Relaxed crystal structures

Al2AsP (I-42d), relaxed in r2SCANh:
{"group": "I-42d", "cell": {"a": 5.569, "c": 11.132}, "sites": [["As", "4a", 0, 0, 0], ["P", "4b", 0, 0, 0.5], ["Al", "8d", 0.2609, 0.25, 0.125]]}

Ga2AsP (I-42d), relaxed in r2SCANh:
{"group": "I-42d", "cell": {"a": 5.549, "c": 11.089}, "sites": [["As", "4a", 0, 0, 0], ["P", "4b", 0, 0, 0.5], ["Ga", "8d", 0.2618, 0.25, 0.125]]}
